Relaxed structures from a DFT study of these cases:
- bis(cyclopentadienyl)dihydridomolybdenum adsorbed on a full inhibitor layer of acetylacetone (enol) (bound by Hacac + OH* → C5H7O2* + H2O; 3.6 per nm²) on amorphous Al2O3 with 7.2 OH per nm²
- the reaction O-H* + MoCp2H2 → O-MoH2(C5H5)* + CpH (MoCp2H2 = bis(cyclopentadienyl)dihydridomolybdenum) at a full inhibitor layer of acetylacetone (enol) (bound by Hacac + OH* → C5H7O2* + H2O; 3.6 per nm²) on amorphous Al2O3 with 7.2 OH per nm²
- the reaction [C5H7O2]* + MoCp2H2 → H* + [C5H7O2]MoH(C5H5)2 (MoCp2H2 = bis(cyclopentadienyl)dihydridomolybdenum) at a full inhibitor layer of acetylacetone (enol) (bound by Hacac + OH* → C5H7O2* + H2O; 3.6 per nm²) on amorphous Al2O3 with 7.2 OH per nm²
- bis(cyclopentadienyl)dihydridomolybdenum adsorbed on a full inhibitor layer of acetylacetone (enol) (bound by Hacac + OH* → C5H7O2* + H2O; 3.6 per nm²), less one molecule per cell, on amorphous Al2O3 with 7.2 OH per nm²
- the reaction O-H* + MoCp2H2 → O-MoH2(C5H5)* + CpH (MoCp2H2 = bis(cyclopentadienyl)dihydridomolybdenum) at a full inhibitor layer of acetylacetone (enol) (bound by Hacac + OH* → C5H7O2* + H2O; 3.6 per nm²), less one molecule per cell, on amorphous Al2O3 with 7.2 OH per nm²

They can include metastable forms and reference structures, such as a clean host or a free molecule. Learned potentials proposed many of the starting structures, and made any amorphous part.

A slab (Al36C25H44MoO64), relaxed in r2SCAN+rVV10 with the first 52 atoms held:
170
Lattice="10.3634 0 0 -0.0736 10.699 0 0 0 32.5" pbc="T T F"
H 0.559 4.656 6
H 9.607 0.713 6.199
H 5.632 10.403 6.731
O 0.467 5.129 6.829
O 9.748 10.666 6.761
H 9.216 6.821 7.071
O 5.081 10.394 7.52
H 5.85 3.325 7.611
H 1.074 0.032 7.696
O 8.667 6.339 7.703
O 9.895 2.857 7.856
O 7.309 9.059 7.923
O 7.394 1.112 8.008
O 5.21 2.731 8.013
O 2.407 3.369 8.13
Al 9.449 4.684 8.081
Al 1.776 5.05 8.104
O 2.843 6.349 8.106
Al 8.641 10.293 8.097
O 1.708 0.529 8.281
Al 1.059 2.227 8.485
Al 5.694 1.061 8.626
O 7.882 4.029 8.639
O 9.609 8.793 8.656
Al 8.473 2.212 8.85
Al 5.698 9.097 8.78
Al 8.071 7.672 8.858
O 3.776 9.044 9.201
Al 3.864 3.176 9.336
O 0.419 4.942 9.326
O 9.387 0.712 9.424
Al 3.141 7.388 9.432
O 4.031 1.361 9.509
O 6.329 7.542 9.528
Al 2.936 10.63 9.5
O 5.972 10.427 9.972
Al 6.879 4.149 10.114
O 0.801 2.328 10.245
O 5.134 4.168 10.174
Al 10.305 8.272 10.16
O 1.593 7.613 10.329
O 9.011 7.104 10.36
O 7.605 2.534 10.503
O 2.728 4.054 10.619
Al 0.226 0.58 10.739
O 4.096 6.629 10.674
Al 0.954 4.024 10.781
O 1.936 10.629 10.955
O 7.274 5.504 11.122
Al 5.875 6.843 11.183
O 9.971 9.604 11.252
Al 4.009 4.947 11.604
Al 5.9 10.116 11.64
Al 8.884 5.951 11.722
O 10.026 4.575 11.918
Al 8.029 1.829 12.084
Al 2.002 7.264 12.069
O 9.717 1.269 12.22
O 6.426 8.447 12.195
O 4.396 10.486 12.508
O 6.84 0.619 12.559
O 2.495 5.65 12.553
O 5.23 5.983 12.616
O 0.267 7.402 12.618
O 4.558 3.531 12.722
Al 2.549 10.399 12.688
Al 10.101 9.108 12.894
O 2.715 8.542 13.068
O 7.734 3.163 13.191
O 2.363 1.37 13.384
O 8.617 5.922 13.592
O 0.837 10.234 13.576
Al 6.06 3.299 13.738
Al 0.321 1.204 13.762
Al 3.539 2.566 13.812
Al 9.582 4.313 13.783
Al 7.124 8.455 13.877
Al 5.404 0.215 14.014
O 0.369 2.963 14.028
O 8.88 8.536 14.015
Al 2.307 5.322 14.281
Al 5.172 6.116 14.319
Al 10.013 6.993 14.388
O 5.108 1.886 14.48
H 1.214 3.246 14.483
O 0.591 5.49 14.508
O 6.724 9.978 14.705
O 2.74 3.747 14.801
O 6.533 7.122 14.835
O 6.048 4.66 14.852
O 3.519 6.558 14.867
Al 2.884 8.311 14.933
O 4.015 9.881 14.948
O 9.34 1.04 15.043
O 0.997 8.084 15.141
Al 7.57 5.569 15.341
O 8.733 4.134 15.446
H 0.606 8.834 15.613
Al 8.006 0.011 15.808
H 4.147 9.879 15.911
Al 9.07 2.547 16.132
O 9.097 6.655 16.065
O 7.418 1.692 16.218
O 0.532 2.434 16.601
O 3.076 8.445 16.754
O 9.286 9.819 16.754
H 6.753 1.885 16.879
H 3.076 2.957 16.931
H 0.969 5.277 16.86
H 2.815 1.24 17.145
O 6.806 5.713 17.078
H 1.274 6.992 17.053
H 3.613 7.715 17.069
C 9.585 6.326 17.24
O 6.734 10.127 17.252
C 0.68 6.163 17.438
C 2.642 2.216 17.611
C 1.17 2.455 17.701
H 1.107 9.079 17.816
O 8.744 2.828 18.004
C 9.413 9.705 18.028
C 7.372 5.887 18.191
C 8.754 6.082 18.317
H 0.88 5.991 18.493
C 0.448 9.567 18.536
C 7.018 9.869 18.457
H 3.127 2.244 18.587
H 0.841 10.578 18.691
C 0.541 2.668 18.933
H 5.053 9.183 18.889
C 8.337 9.737 18.914
C 9.521 2.825 19.013
H 2.487 7.559 19.139
H 2.792 4.898 19.307
H 9.217 5.962 19.287
H 5.697 6.57 19.294
H 6.004 4.855 19.45
C 6.494 5.83 19.4
C 5.858 9.718 19.397
H 0.491 9.046 19.493
H 5.544 0.013 19.645
H 1.129 2.69 19.84
C 2.877 7.016 19.987
H 8.52 9.585 19.969
C 3.069 5.613 20.067
H 8.11 3.737 20.32
H 7.038 6.022 20.325
H 6.132 9.209 20.321
C 8.859 2.945 20.353
H 8.332 2.009 20.561
H 9.607 7.788 20.69
H 0.872 5.146 20.799
H 9.578 3.138 21.148
C 3.372 7.579 21.207
C 3.67 5.307 21.312
H 3.396 8.63 21.445
C 10.034 7.445 21.618
H 3.928 4.32 21.66
Mo 1.62 6.295 21.774
H 9.068 5.45 21.89
C 3.865 6.52 22.036
C 9.719 6.218 22.274
H 0.992 9.126 22.288
C 0.578 8.148 22.476
H 1.791 4.861 22.637
H 4.343 6.616 22.997
C 0.043 6.17 23.509
C 0.81 7.352 23.644
H 0.014 5.356 24.215
H 1.434 7.608 24.485

A slab (Al36C15H32O64), relaxed in r2SCAN+rVV10 with the first 52 atoms held:
147
Lattice="10.3634 0 0 -0.0736 10.699 0 0 0 30" pbc="T T F"
H 0.559 4.656 6
H 9.607 0.713 6.199
H 5.632 10.403 6.731
O 0.467 5.129 6.829
O 9.748 10.666 6.761
H 9.216 6.821 7.071
O 5.081 10.394 7.52
H 5.85 3.325 7.611
H 1.074 0.032 7.696
O 8.667 6.339 7.703
O 9.895 2.857 7.856
O 7.309 9.059 7.923
O 7.394 1.112 8.008
O 5.21 2.731 8.013
O 2.407 3.369 8.13
Al 9.449 4.684 8.081
Al 1.776 5.05 8.104
O 2.843 6.349 8.106
Al 8.641 10.293 8.097
O 1.708 0.529 8.281
Al 1.059 2.227 8.485
Al 5.694 1.061 8.626
O 7.882 4.029 8.639
O 9.609 8.793 8.656
Al 8.473 2.212 8.85
Al 5.698 9.097 8.78
Al 8.071 7.672 8.858
O 3.776 9.044 9.201
Al 3.864 3.176 9.336
O 0.419 4.942 9.326
O 9.387 0.712 9.424
Al 3.141 7.388 9.432
O 4.031 1.361 9.509
O 6.329 7.542 9.528
Al 2.936 10.63 9.5
O 5.972 10.427 9.972
Al 6.879 4.149 10.114
O 0.801 2.328 10.245
O 5.134 4.168 10.174
Al 10.305 8.272 10.16
O 1.593 7.613 10.329
O 9.011 7.104 10.36
O 7.605 2.534 10.503
O 2.728 4.054 10.619
Al 0.226 0.58 10.739
O 4.096 6.629 10.674
Al 0.954 4.024 10.781
O 1.936 10.629 10.955
O 7.274 5.504 11.122
Al 5.875 6.843 11.183
O 9.971 9.604 11.252
Al 4.009 4.947 11.604
Al 5.901 10.114 11.638
Al 8.884 5.951 11.722
O 10.025 4.574 11.917
Al 8.028 1.829 12.084
Al 2.003 7.264 12.069
O 9.713 1.264 12.224
O 6.43 8.445 12.194
O 4.393 10.483 12.499
O 6.834 0.623 12.557
O 2.496 5.649 12.552
O 5.228 5.988 12.619
O 0.267 7.399 12.615
O 4.557 3.533 12.721
Al 2.547 10.396 12.686
Al 10.098 9.104 12.894
O 2.717 8.541 13.068
O 7.734 3.164 13.189
O 2.356 1.368 13.38
O 8.617 5.921 13.594
O 0.836 10.227 13.579
Al 6.058 3.29 13.741
Al 0.319 1.195 13.767
Al 3.531 2.566 13.805
Al 9.585 4.312 13.78
Al 7.128 8.451 13.877
Al 5.396 0.213 14.005
O 0.361 2.955 14.031
O 8.883 8.524 14.017
Al 2.307 5.319 14.279
Al 5.171 6.115 14.323
Al 10.014 6.989 14.388
O 5.092 1.882 14.47
H 1.206 3.24 14.487
O 0.591 5.485 14.499
O 6.719 9.974 14.692
O 2.733 3.743 14.798
O 6.049 4.656 14.849
O 6.538 7.117 14.84
O 3.517 6.557 14.872
Al 2.895 8.314 14.932
O 4.019 9.882 14.942
O 9.353 1.021 15.07
O 1.002 8.067 15.14
Al 7.573 5.565 15.332
O 8.74 4.141 15.443
H 0.633 8.819 15.622
Al 7.949 0.055 15.81
H 4.177 9.879 15.9
O 7.365 1.765 16.076
Al 9.058 2.547 16.11
O 9.118 6.636 16.086
O 0.517 2.5 16.605
H 6.667 1.97 16.7
O 3.081 8.497 16.741
O 9.133 9.835 16.829
H 3.038 2.79 16.942
H 0.992 5.172 16.864
H 1.285 6.901 16.978
O 6.822 5.691 17.077
H 2.735 1.075 17.164
C 9.614 6.243 17.236
H 3.311 7.663 17.152
O 6.573 10.31 17.21
C 0.717 6.081 17.411
C 2.587 2.06 17.621
C 1.119 2.322 17.708
H 0.823 8.849 17.923
O 8.69 2.692 17.981
C 9.128 9.478 18.065
C 7.406 5.778 18.189
C 8.793 5.942 18.307
C 6.725 9.791 18.354
H 0.961 5.951 18.464
H 3.069 2.073 18.597
H 4.705 9.178 18.562
C 0.105 9.198 18.665
C 7.978 9.401 18.846
C 0.451 2.35 18.941
C 9.436 2.54 19.005
H 0.493 10.147 19.053
C 5.483 9.639 19.178
H 9.257 5.778 19.269
H 5.746 6.412 19.333
H 6.054 4.685 19.413
C 6.539 5.664 19.405
H 5.114 10.633 19.449
H 0.039 8.496 19.496
H 1.011 2.208 19.854
H 8.059 9.022 19.855
H 5.651 9.063 20.087
C 8.729 2.551 20.327
H 7.093 5.81 20.331
H 8.035 1.706 20.358
H 8.132 3.46 20.411
H 9.417 2.482 21.167

A slab (Al36C15H32O64), relaxed in r2SCAN+rVV10 with the first 52 atoms held:
147
Lattice="10.3634 0 0 -0.0736 10.699 0 0 0 30" pbc="T T F"
H 0.559 4.656 6
H 9.607 0.713 6.199
H 5.632 10.403 6.731
O 0.467 5.129 6.829
O 9.748 10.666 6.761
H 9.216 6.821 7.071
O 5.081 10.394 7.52
H 5.85 3.325 7.611
H 1.074 0.032 7.696
O 8.667 6.339 7.703
O 9.895 2.857 7.856
O 7.309 9.059 7.923
O 7.394 1.112 8.008
O 5.21 2.731 8.013
O 2.407 3.369 8.13
Al 9.449 4.684 8.081
Al 1.776 5.05 8.104
O 2.843 6.349 8.106
Al 8.641 10.293 8.097
O 1.708 0.529 8.281
Al 1.059 2.227 8.485
Al 5.694 1.061 8.626
O 7.882 4.029 8.639
O 9.609 8.793 8.656
Al 8.473 2.212 8.85
Al 5.698 9.097 8.78
Al 8.071 7.672 8.858
O 3.776 9.044 9.201
Al 3.864 3.176 9.336
O 0.419 4.942 9.326
O 9.387 0.712 9.424
Al 3.141 7.388 9.432
O 4.031 1.361 9.509
O 6.329 7.542 9.528
Al 2.936 10.63 9.5
O 5.972 10.427 9.972
Al 6.879 4.149 10.114
O 0.801 2.328 10.245
O 5.134 4.168 10.174
Al 10.305 8.272 10.16
O 1.593 7.613 10.329
O 9.011 7.104 10.36
O 7.605 2.534 10.503
O 2.728 4.054 10.619
Al 0.226 0.58 10.739
O 4.096 6.629 10.674
Al 0.954 4.024 10.781
O 1.936 10.629 10.955
O 7.274 5.504 11.122
Al 5.875 6.843 11.183
O 9.971 9.604 11.252
Al 4.009 4.947 11.604
Al 5.9 10.114 11.639
Al 8.885 5.951 11.722
O 10.024 4.573 11.917
Al 8.028 1.829 12.084
Al 2.002 7.263 12.069
O 9.713 1.263 12.225
O 6.43 8.445 12.193
O 4.391 10.482 12.499
O 6.833 0.624 12.558
O 2.496 5.649 12.552
O 5.228 5.988 12.619
O 0.266 7.397 12.614
O 4.557 3.533 12.721
Al 2.546 10.395 12.686
Al 10.097 9.103 12.894
O 2.716 8.539 13.068
O 7.736 3.163 13.19
O 2.354 1.367 13.38
O 8.615 5.92 13.593
O 0.836 10.224 13.579
Al 6.059 3.288 13.742
Al 0.321 1.194 13.767
Al 3.53 2.566 13.804
Al 9.581 4.31 13.779
Al 7.127 8.449 13.878
Al 5.393 0.212 14.006
O 0.358 2.953 14.033
O 8.882 8.523 14.017
Al 2.306 5.318 14.279
Al 5.17 6.113 14.323
Al 10.014 6.988 14.389
O 5.089 1.88 14.47
H 1.203 3.24 14.487
O 0.59 5.485 14.499
O 6.715 9.972 14.692
O 2.732 3.742 14.797
O 6.536 7.116 14.84
O 6.048 4.655 14.85
O 3.516 6.554 14.873
Al 2.894 8.312 14.933
O 4.013 9.883 14.942
O 9.357 1.018 15.073
O 1.001 8.066 15.14
Al 7.573 5.565 15.332
O 8.741 4.142 15.444
H 0.633 8.82 15.621
Al 7.945 0.059 15.807
H 4.169 9.882 15.901
O 7.361 1.771 16.057
Al 9.058 2.545 16.108
O 9.117 6.636 16.086
O 0.516 2.51 16.61
H 6.662 1.976 16.68
O 3.081 8.493 16.741
O 9.118 9.833 16.831
H 3.03 2.828 16.94
H 0.997 5.178 16.861
H 1.285 6.907 16.983
O 6.822 5.692 17.075
H 3.328 7.662 17.149
H 2.753 1.116 17.212
C 9.615 6.241 17.236
O 6.563 10.331 17.209
C 0.718 6.084 17.411
C 2.589 2.112 17.639
C 1.117 2.353 17.717
H 0.802 8.841 17.931
O 8.68 2.672 17.976
C 9.109 9.478 18.066
C 7.406 5.775 18.187
C 8.794 5.934 18.305
C 6.709 9.81 18.353
H 0.962 5.95 18.464
H 3.068 2.161 18.616
H 4.686 9.204 18.566
C 0.084 9.197 18.67
C 7.958 9.407 18.845
C 0.444 2.382 18.947
C 9.426 2.542 19.004
H 0.475 10.148 19.052
C 5.465 9.672 19.177
H 9.258 5.767 19.267
H 5.955 4.751 19.36
C 6.537 5.674 19.403
H 5.824 6.502 19.379
H 5.098 10.669 19.435
H 0.017 8.501 19.505
H 1.005 2.26 19.863
H 8.035 9.027 19.855
H 5.631 9.107 20.093
C 8.712 2.537 20.322
H 7.106 5.718 20.33
H 8.112 1.624 20.388
H 8.02 3.379 20.365
H 9.396 2.573 21.168

A slab (Al36C15H32O64), relaxed in r2SCAN+rVV10 with the first 52 atoms held:
147
Lattice="10.3634 0 0 -0.0736 10.699 0 0 0 30" pbc="T T F"
H 0.559 4.656 6
H 9.607 0.713 6.199
H 5.632 10.403 6.731
O 0.467 5.129 6.829
O 9.748 10.666 6.761
H 9.216 6.821 7.071
O 5.081 10.394 7.52
H 5.85 3.325 7.611
H 1.074 0.032 7.696
O 8.667 6.339 7.703
O 9.895 2.857 7.856
O 7.309 9.059 7.923
O 7.394 1.112 8.008
O 5.21 2.731 8.013
O 2.407 3.369 8.13
Al 9.449 4.684 8.081
Al 1.776 5.05 8.104
O 2.843 6.349 8.106
Al 8.641 10.293 8.097
O 1.708 0.529 8.281
Al 1.059 2.227 8.485
Al 5.694 1.061 8.626
O 7.882 4.029 8.639
O 9.609 8.793 8.656
Al 8.473 2.212 8.85
Al 5.698 9.097 8.78
Al 8.071 7.672 8.858
O 3.776 9.044 9.201
Al 3.864 3.176 9.336
O 0.419 4.942 9.326
O 9.387 0.712 9.424
Al 3.141 7.388 9.432
O 4.031 1.361 9.509
O 6.329 7.542 9.528
Al 2.936 10.63 9.5
O 5.972 10.427 9.972
Al 6.879 4.149 10.114
O 0.801 2.328 10.245
O 5.134 4.168 10.174
Al 10.305 8.272 10.16
O 1.593 7.613 10.329
O 9.011 7.104 10.36
O 7.605 2.534 10.503
O 2.728 4.054 10.619
Al 0.226 0.58 10.739
O 4.096 6.629 10.674
Al 0.954 4.024 10.781
O 1.936 10.629 10.955
O 7.274 5.504 11.122
Al 5.875 6.843 11.183
O 9.971 9.604 11.252
Al 4.009 4.947 11.604
Al 5.901 10.114 11.639
Al 8.884 5.951 11.721
O 10.026 4.574 11.918
Al 8.028 1.829 12.084
Al 2.003 7.264 12.069
O 9.714 1.264 12.225
O 6.429 8.445 12.194
O 4.392 10.483 12.499
O 6.835 0.622 12.557
O 2.496 5.649 12.553
O 5.228 5.988 12.619
O 0.267 7.399 12.616
O 4.556 3.533 12.722
Al 2.547 10.396 12.686
Al 10.097 9.104 12.894
O 2.717 8.54 13.068
O 7.734 3.163 13.19
O 2.353 1.368 13.38
O 8.617 5.921 13.593
O 0.836 10.225 13.579
Al 6.058 3.289 13.741
Al 0.321 1.195 13.767
Al 3.53 2.566 13.805
Al 9.585 4.313 13.781
Al 7.127 8.45 13.877
Al 5.393 0.212 14.007
O 0.36 2.954 14.036
O 8.882 8.525 14.018
Al 2.307 5.319 14.28
Al 5.171 6.113 14.323
Al 10.015 6.99 14.387
O 5.09 1.881 14.471
H 1.206 3.24 14.489
O 0.592 5.487 14.501
O 6.715 9.972 14.693
O 2.731 3.742 14.799
O 6.537 7.116 14.839
O 6.047 4.655 14.85
O 3.517 6.556 14.873
Al 2.894 8.313 14.932
O 4.012 9.885 14.942
O 9.358 1.018 15.075
O 1.002 8.068 15.141
Al 7.572 5.565 15.331
O 8.741 4.143 15.444
H 0.633 8.828 15.612
Al 7.946 0.058 15.807
H 4.167 9.882 15.901
O 7.364 1.77 16.065
Al 9.059 2.547 16.109
O 9.117 6.637 16.087
O 0.517 2.505 16.614
H 6.663 1.978 16.684
O 3.081 8.496 16.741
O 9.122 9.826 16.824
H 3.027 2.847 16.947
H 0.994 5.177 16.873
H 1.283 6.906 16.982
O 6.82 5.695 17.075
H 3.335 7.665 17.148
H 2.766 1.134 17.22
C 9.613 6.244 17.237
O 6.566 10.327 17.209
C 0.716 6.087 17.416
C 2.591 2.128 17.647
C 1.118 2.361 17.721
H 0.821 8.874 17.906
O 8.681 2.687 17.977
C 9.115 9.472 18.059
C 7.402 5.786 18.188
C 8.79 5.943 18.307
C 6.717 9.817 18.357
H 0.959 5.96 18.47
H 3.069 2.184 18.624
H 4.692 9.222 18.584
C 0.087 9.163 18.658
C 7.968 9.417 18.846
C 0.444 2.401 18.951
C 9.426 2.566 19.006
H 0.458 10.084 19.122
C 5.478 9.683 19.189
H 9.252 5.779 19.271
H 5.747 6.446 19.32
H 6.035 4.717 19.42
C 6.531 5.69 19.403
H 0.015 8.402 19.434
H 5.12 10.682 19.454
H 1.004 2.289 19.869
H 8.049 9.037 19.856
H 5.647 9.114 20.102
C 8.713 2.583 20.325
H 7.085 5.84 20.328
H 8.048 1.716 20.374
H 8.085 3.473 20.383
H 9.398 2.559 21.17

A slab (Al36C25H44MoO64), relaxed in r2SCAN+rVV10 with the first 52 atoms held:
170
Lattice="10.3634 0 0 -0.0736 10.699 0 0 0 32.5" pbc="T T F"
H 0.559 4.656 6
H 9.607 0.713 6.199
H 5.632 10.403 6.731
O 0.467 5.129 6.829
O 9.748 10.666 6.761
H 9.216 6.821 7.071
O 5.081 10.394 7.52
H 5.85 3.325 7.611
H 1.074 0.032 7.696
O 8.667 6.339 7.703
O 9.895 2.857 7.856
O 7.309 9.059 7.923
O 7.394 1.112 8.008
O 5.21 2.731 8.013
O 2.407 3.369 8.13
Al 9.449 4.684 8.081
Al 1.776 5.05 8.104
O 2.843 6.349 8.106
Al 8.641 10.293 8.097
O 1.708 0.529 8.281
Al 1.059 2.227 8.485
Al 5.694 1.061 8.626
O 7.882 4.029 8.639
O 9.609 8.793 8.656
Al 8.473 2.212 8.85
Al 5.698 9.097 8.78
Al 8.071 7.672 8.858
O 3.776 9.044 9.201
Al 3.864 3.176 9.336
O 0.419 4.942 9.326
O 9.387 0.712 9.424
Al 3.141 7.388 9.432
O 4.031 1.361 9.509
O 6.329 7.542 9.528
Al 2.936 10.63 9.5
O 5.972 10.427 9.972
Al 6.879 4.149 10.114
O 0.801 2.328 10.245
O 5.134 4.168 10.174
Al 10.305 8.272 10.16
O 1.593 7.613 10.329
O 9.011 7.104 10.36
O 7.605 2.534 10.503
O 2.728 4.054 10.619
Al 0.226 0.58 10.739
O 4.096 6.629 10.674
Al 0.954 4.024 10.781
O 1.936 10.629 10.955
O 7.274 5.504 11.122
Al 5.875 6.843 11.183
O 9.971 9.604 11.252
Al 4.009 4.947 11.604
Al 8.885 5.953 11.718
Al 5.925 10.119 11.651
O 10.011 4.56 11.904
Al 8.054 1.826 12.071
Al 1.99 7.266 12.065
O 6.421 8.434 12.208
O 9.737 1.259 12.251
O 2.489 5.654 12.536
O 4.408 10.483 12.516
O 6.891 0.607 12.559
O 5.228 5.983 12.627
O 0.244 7.399 12.604
O 4.574 3.52 12.693
Al 2.556 10.376 12.677
Al 10.096 9.105 12.901
O 2.724 8.53 13.058
O 7.76 3.169 13.175
O 2.373 1.36 13.393
O 0.869 10.213 13.539
O 8.592 5.926 13.574
Al 6.072 3.297 13.705
Al 0.414 1.185 13.766
Al 3.546 2.576 13.79
Al 9.54 4.287 13.759
Al 7.1 8.415 13.901
O 0.339 2.937 14.041
O 8.855 8.57 14.028
Al 5.343 0.184 14.056
Al 2.282 5.335 14.26
Al 5.153 6.102 14.334
O 0.557 5.459 14.45
Al 9.983 6.972 14.37
O 5.112 1.884 14.454
H 1.176 3.259 14.483
O 2.735 3.761 14.745
O 6.674 9.954 14.708
O 6.031 4.634 14.854
O 3.499 6.565 14.87
O 6.521 7.088 14.891
Al 2.83 8.303 14.935
O 3.978 9.84 14.976
O 0.969 8.046 15.07
O 9.574 0.932 15.221
O 8.729 4.115 15.434
Al 7.557 5.526 15.388
Al 8.046 0.062 15.612
O 7.464 1.722 15.942
H 0.727 8.559 15.88
H 4.11 9.998 15.926
O 9.08 6.631 16.05
H 6.565 1.959 16.186
Al 9.14 2.552 16.151
O 0.566 2.862 16.639
H 0.947 5.25 16.603
O 2.855 8.454 16.758
H 1.328 6.924 16.882
O 5.415 0.471 17.112
H 3.095 2.757 17.059
H 5.07 8.126 17.078
O 8.091 9.76 17.076
O 6.919 5.431 17.167
C 9.651 6.255 17.175
H 0.784 9.24 17.241
H 1.892 0.967 17.297
H 2.771 4.442 17.29
C 0.743 6.098 17.259
H 4.597 5.571 17.52
C 1.122 3.179 17.74
C 2.584 3.457 17.717
O 8.766 2.512 18
C 5.079 7.717 18.092
C 5.976 0.825 18.16
C 4.38 6.396 18.182
C 1.829 0.565 18.292
H 4.817 2.632 18.276
C 7.565 5.551 18.251
H 1.039 5.874 18.275
C 8.916 5.886 18.282
H 6.142 7.628 18.338
Mo 2.135 9.129 18.329
C 7.75 9.84 18.333
H 10.042 0.044 18.435
H 6.568 2.789 18.483
C 5.692 2.186 18.732
H 2.994 3.425 18.724
C 0.649 0.041 18.895
C 6.929 0.03 18.866
H 9.438 8.636 18.92
C 9.483 2.786 19.028
C 0.431 3.222 18.953
H 3.912 0.685 19.065
H 1.064 8.068 19.087
C 4.375 8.556 19.119
C 2.899 0.375 19.21
H 9.456 5.766 19.209
C 3.467 6.423 19.164
H 7.866 7.964 19.293
C 8.437 8.892 19.261
H 6.034 4.629 19.454
H 2.817 5.612 19.463
C 6.873 5.307 19.559
H 4.853 9.418 19.553
H 5.6 2.176 19.82
C 3.429 7.752 19.774
H 6.964 0.163 19.941
H 0.977 3.423 19.864
H 6.466 6.252 19.932
C 0.917 10.239 20.169
H 7.581 4.942 20.302
H 8.459 9.291 20.275
C 8.883 2.507 20.373
H 7.814 2.7 20.381
C 2.294 10.428 20.365
H 9.026 1.443 20.584
H 3.048 7.899 20.774
H 0.252 9.732 20.849
H 9.381 3.076 21.157
H 2.864 10.106 21.222

A slab (Al36C20H38MoO64), relaxed in r2SCAN+rVV10 with the first 52 atoms held:
159
Lattice="10.3634 0 0 -0.0736 10.699 0 0 0 32.5" pbc="T T F"
H 0.559 4.656 6
H 9.607 0.713 6.199
H 5.632 10.403 6.731
O 0.467 5.129 6.829
O 9.748 10.666 6.761
H 9.216 6.821 7.071
O 5.081 10.394 7.52
H 5.85 3.325 7.611
H 1.074 0.032 7.696
O 8.667 6.339 7.703
O 9.895 2.857 7.856
O 7.309 9.059 7.923
O 7.394 1.112 8.008
O 5.21 2.731 8.013
O 2.407 3.369 8.13
Al 9.449 4.684 8.081
Al 1.776 5.05 8.104
O 2.843 6.349 8.106
Al 8.641 10.293 8.097
O 1.708 0.529 8.281
Al 1.059 2.227 8.485
Al 5.694 1.061 8.626
O 7.882 4.029 8.639
O 9.609 8.793 8.656
Al 8.473 2.212 8.85
Al 5.698 9.097 8.78
Al 8.071 7.672 8.858
O 3.776 9.044 9.201
Al 3.864 3.176 9.336
O 0.419 4.942 9.326
O 9.387 0.712 9.424
Al 3.141 7.388 9.432
O 4.031 1.361 9.509
O 6.329 7.542 9.528
Al 2.936 10.63 9.5
O 5.972 10.427 9.972
Al 6.879 4.149 10.114
O 0.801 2.328 10.245
O 5.134 4.168 10.174
Al 10.305 8.272 10.16
O 1.593 7.613 10.329
O 9.011 7.104 10.36
O 7.605 2.534 10.503
O 2.728 4.054 10.619
Al 0.226 0.58 10.739
O 4.096 6.629 10.674
Al 0.954 4.024 10.781
O 1.936 10.629 10.955
O 7.274 5.504 11.122
Al 5.875 6.843 11.183
O 9.971 9.604 11.252
Al 4.009 4.947 11.604
Al 5.92 10.114 11.645
Al 8.877 5.949 11.716
O 10.022 4.579 11.904
Al 8.046 1.825 12.075
Al 2.008 7.271 12.076
O 9.736 1.27 12.221
O 6.431 8.44 12.196
O 4.404 10.477 12.511
O 6.882 0.596 12.566
O 2.503 5.657 12.556
O 5.226 5.987 12.623
O 0.278 7.429 12.642
O 4.566 3.523 12.709
Al 2.553 10.386 12.679
Al 10.097 9.125 12.901
O 2.732 8.539 13.084
O 7.738 3.154 13.177
O 2.381 1.368 13.382
O 8.619 5.937 13.574
O 0.869 10.229 13.55
Al 0.401 1.214 13.734
Al 6.067 3.292 13.723
Al 3.546 2.58 13.81
Al 9.601 4.321 13.766
Al 7.113 8.438 13.885
Al 5.354 0.198 14.031
O 0.394 2.972 13.988
O 8.869 8.583 14.034
Al 2.312 5.342 14.29
Al 5.17 6.11 14.333
Al 10.01 6.991 14.389
O 5.106 1.879 14.471
H 1.226 3.265 14.46
O 0.59 5.485 14.467
O 6.656 9.958 14.72
O 2.75 3.763 14.79
O 6.054 4.647 14.838
O 6.539 7.105 14.838
O 3.522 6.583 14.884
O 9.451 0.997 15.034
Al 2.879 8.312 14.951
O 3.998 9.86 14.995
O 1.016 8.05 15.16
Al 7.576 5.552 15.34
O 8.757 4.12 15.415
Al 8.036 0.081 15.57
H 0.735 8.528 15.949
H 4.165 9.967 15.944
O 9.112 6.624 16.048
O 7.455 1.702 16.085
Al 9.109 2.547 16.127
O 0.568 2.395 16.539
H 6.652 1.841 16.595
H 0.783 4.915 16.76
O 2.938 8.501 16.816
H 3.14 2.787 16.892
H 1.357 6.567 16.9
O 8.395 9.781 16.949
H 2.808 1.068 17.025
O 6.828 5.67 17.061
C 9.605 6.209 17.203
C 0.669 5.844 17.328
C 2.667 2.031 17.527
O 5.818 0.3 17.611
C 1.215 2.332 17.635
O 8.815 2.872 17.973
C 7.386 5.866 18.175
C 8.505 9.97 18.233
C 8.776 6.037 18.292
H 0.936 5.673 18.366
H 0.258 9.982 18.358
H 3.141 2.002 18.504
H 9.897 8.402 18.543
C 6.464 0.574 18.634
Mo 3.092 8.36 18.614
H 3.656 6.781 18.755
C 9.776 9.451 18.807
C 0.609 2.555 18.872
C 9.617 2.857 18.969
H 1.655 7.617 19.018
C 7.608 10.632 19.035
H 6.666 2.576 19.234
H 5.666 6.516 19.189
H 4.132 0.172 19.332
H 4.997 2.014 19.305
H 9.239 5.901 19.259
C 6.502 5.832 19.373
C 6.027 1.732 19.505
H 6.054 4.84 19.471
H 1.213 2.541 19.768
H 5.732 8.805 19.899
H 9.827 9.552 19.889
C 3.802 9.97 19.856
H 7.995 0.089 20.06
C 4.679 8.859 20.126
H 8.215 3.863 20.237
C 9.045 3.164 20.321
H 7.026 6.099 20.291
H 1.629 10.277 20.348
C 2.497 9.638 20.358
H 6.164 1.532 20.569
H 8.658 2.243 20.765
C 3.914 7.898 20.851
H 9.806 3.566 20.988
C 2.604 8.362 20.99
H 4.27 6.931 21.171
H 1.789 7.814 21.436
